Relaxed structures: LiLuS2

In LiLuS2, one S atom in 14 was replaced by N, P or As. All runs used one cell of 28 atoms, in which the atoms and the lattice relaxed.

LiLuS2 (R-3m), relaxed in r2SCAN+D4:
{"group": "R-3m", "cell": {"a": 3.806, "c": 18.331}, "sites": [["Li", "3a", 0, 0, 0], ["Lu", "3b", 0, 0, 0.5], ["S", "6c", 0, 0, 0.2491]]}

N substituting for S in LiLuS2 (R-3m), 1 in 14, relaxed in r2SCAN:
{"group": "R3", "cell": {"a": 10.016, "c": 18.34}, "sites": [["Li", "3a", 0, 0, 0.8571], ["Li", "9b", 0.0484, 0.8047, 0.5206], ["Li", "9b", 0.1397, 0.4255, 0.8557], ["Lu", "3a", 0, 0, 0.357], ["Lu", "9b", 0.052, 0.8117, 0.0238], ["Lu", "9b", 0.1599, 0.4498, 0.3517], ["N", "3a", 0, 0, 0.6394], ["S", "3a", 0, 0, 0.1061], ["S", "9b", 0.0478, 0.8082, 0.2737], ["S", "9b", 0.0488, 0.8064, 0.7744], ["S", "9b", 0.1403, 0.4304, 0.1061], ["S", "9b", 0.1448, 0.4263, 0.6074]]}

N substituting for S in LiLuS2 (R-3m), 1 in 14, relaxed in PBEsol:
{"group": "R3", "cell": {"a": 9.903, "c": 18.026}, "sites": [["Li", "3a", 0, 0, 0.4274], ["Li", "9b", 0.0455, 0.8122, 0.0952], ["Li", "9b", 0.1405, 0.4252, 0.4272], ["Lu", "3a", 0, 0, 0.9283], ["Lu", "9b", 0.0518, 0.8113, 0.5953], ["Lu", "9b", 0.1596, 0.4499, 0.9224], ["N", "3a", 0, 0, 0.2071], ["S", "3a", 0, 0, 0.6788], ["S", "9b", 0.0477, 0.8085, 0.8437], ["S", "9b", 0.0477, 0.8059, 0.3466], ["S", "9b", 0.1391, 0.4302, 0.6782], ["S", "9b", 0.1449, 0.427, 0.1776]]}

N substituting for S in LiLuS2 (R-3m), 1 in 14, relaxed in r2SCAN+D4:
{"group": "R3", "cell": {"a": 9.983, "c": 18.224}, "sites": [["Li", "3a", 0, 0, 0.5722], ["Li", "9b", 0.0474, 0.2411, 0.2394], ["Li", "9b", 0.1403, 0.7149, 0.5739], ["Lu", "3a", 0, 0, 0.0716], ["Lu", "9b", 0.0434, 0.2169, 0.7437], ["Lu", "9b", 0.1449, 0.7186, 0.0714], ["N", "3a", 0, 0, 0.7904], ["S", "3a", 0, 0, 0.3219], ["S", "9b", 0.0431, 0.2363, 0.9887], ["S", "9b", 0.0516, 0.2402, 0.4883], ["S", "9b", 0.1398, 0.7153, 0.3205], ["S", "9b", 0.1416, 0.7144, 0.8221]]}

P substituting for S in LiLuS2 (R-3m), 1 in 14, spin-polarized, relaxed in r2SCAN:
{"group": "R3", "cell": {"a": 10.163, "c": 18.277}, "sites": [["Li", "3a", 0, 0, 0.4275], ["Li", "9b", 0.0518, 0.8003, 0.0981], ["Li", "9b", 0.1426, 0.43, 0.4288], ["Lu", "3a", 0, 0, 0.9303], ["Lu", "9b", 0.0468, 0.8091, 0.5957], ["Lu", "9b", 0.1398, 0.4244, 0.9267], ["P", "3a", 0, 0, 0.177], ["S", "3a", 0, 0, 0.6779], ["S", "9b", 0.0439, 0.8097, 0.8465], ["S", "9b", 0.0476, 0.8122, 0.3422], ["S", "9b", 0.1435, 0.428, 0.6781], ["S", "9b", 0.1439, 0.4322, 0.1796]]}

P substituting for S in LiLuS2 (R-3m), 1 in 14, spin-polarized, relaxed in PBEsol:
{"group": "R3", "cell": {"a": 10.026, "c": 18.041}, "sites": [["Li", "3a", 0, 0, 0.8565], ["Li", "9b", 0.0503, 0.805, 0.5259], ["Li", "9b", 0.1423, 0.4294, 0.8574], ["Lu", "3a", 0, 0, 0.3583], ["Lu", "9b", 0.0474, 0.8095, 0.0242], ["Lu", "9b", 0.1426, 0.4282, 0.3556], ["P", "3a", 0, 0, 0.6032], ["S", "3a", 0, 0, 0.1076], ["S", "9b", 0.0449, 0.8096, 0.2741], ["S", "9b", 0.0481, 0.8108, 0.7729], ["S", "9b", 0.1419, 0.4283, 0.1073], ["S", "9b", 0.1439, 0.4312, 0.6074]]}

P substituting for S in LiLuS2 (R-3m), 1 in 14, spin-polarized, relaxed in r2SCAN+D4:
{"group": "R3", "cell": {"a": 10.13, "c": 18.172}, "sites": [["Li", "3a", 0, 0, 0.5724], ["Li", "9b", 0.0459, 0.2369, 0.2379], ["Li", "9b", 0.1337, 0.7185, 0.5687], ["Lu", "3a", 0, 0, 0.0698], ["Lu", "9b", 0.0487, 0.2422, 0.7399], ["Lu", "9b", 0.1425, 0.7135, 0.0709], ["P", "3a", 0, 0, 0.8234], ["S", "3a", 0, 0, 0.3217], ["S", "9b", 0.0451, 0.2345, 0.4875], ["S", "9b", 0.0488, 0.2386, 0.988], ["S", "9b", 0.143, 0.7106, 0.8206], ["S", "9b", 0.1455, 0.7143, 0.324]]}

As substituting for S in LiLuS2 (R-3m), 1 in 14, spin-polarized, relaxed in r2SCAN:
{"group": "R3", "cell": {"a": 10.184, "c": 18.317}, "sites": [["As", "3a", 0, 0, 0.1726], ["Li", "3a", 0, 0, 0.4275], ["Li", "9b", 0.0535, 0.7952, 0.0979], ["Li", "9b", 0.1421, 0.4306, 0.4293], ["Lu", "3a", 0, 0, 0.9307], ["Lu", "9b", 0.0464, 0.8091, 0.5959], ["Lu", "9b", 0.1381, 0.4223, 0.9272], ["S", "3a", 0, 0, 0.6779], ["S", "9b", 0.0433, 0.8099, 0.8471], ["S", "9b", 0.0476, 0.8126, 0.3419], ["S", "9b", 0.1435, 0.4272, 0.678], ["S", "9b", 0.1441, 0.4331, 0.1799]]}

As substituting for S in LiLuS2 (R-3m), 1 in 14, spin-polarized, relaxed in PBEsol:
{"group": "R3", "cell": {"a": 10.052, "c": 18.076}, "sites": [["As", "3a", 0, 0, 0.5443], ["Li", "3a", 0, 0, 0.2862], ["Li", "9b", 0.0461, 0.2367, 0.9518], ["Li", "9b", 0.1305, 0.7189, 0.2839], ["Lu", "3a", 0, 0, 0.7837], ["Lu", "9b", 0.0482, 0.2415, 0.4535], ["Lu", "9b", 0.1427, 0.7137, 0.785], ["S", "3a", 0, 0, 0.0352], ["S", "9b", 0.0453, 0.2345, 0.2018], ["S", "9b", 0.0479, 0.239, 0.702], ["S", "9b", 0.1431, 0.7107, 0.5348], ["S", "9b", 0.1452, 0.7148, 0.0373]]}

As substituting for S in LiLuS2 (R-3m), 1 in 14, spin-polarized, relaxed in r2SCAN+D4:
{"group": "R3", "cell": {"a": 10.152, "c": 18.207}, "sites": [["As", "3a", 0, 0, 0.1721], ["Li", "3a", 0, 0, 0.4277], ["Li", "9b", 0.0529, 0.7951, 0.0979], ["Li", "9b", 0.1426, 0.431, 0.4292], ["Lu", "3a", 0, 0, 0.9308], ["Lu", "9b", 0.0464, 0.8091, 0.5958], ["Lu", "9b", 0.1381, 0.4224, 0.9272], ["S", "3a", 0, 0, 0.6784], ["S", "9b", 0.0433, 0.8099, 0.8466], ["S", "9b", 0.0477, 0.8126, 0.3423], ["S", "9b", 0.1435, 0.4273, 0.6785], ["S", "9b", 0.144, 0.433, 0.1794]]}
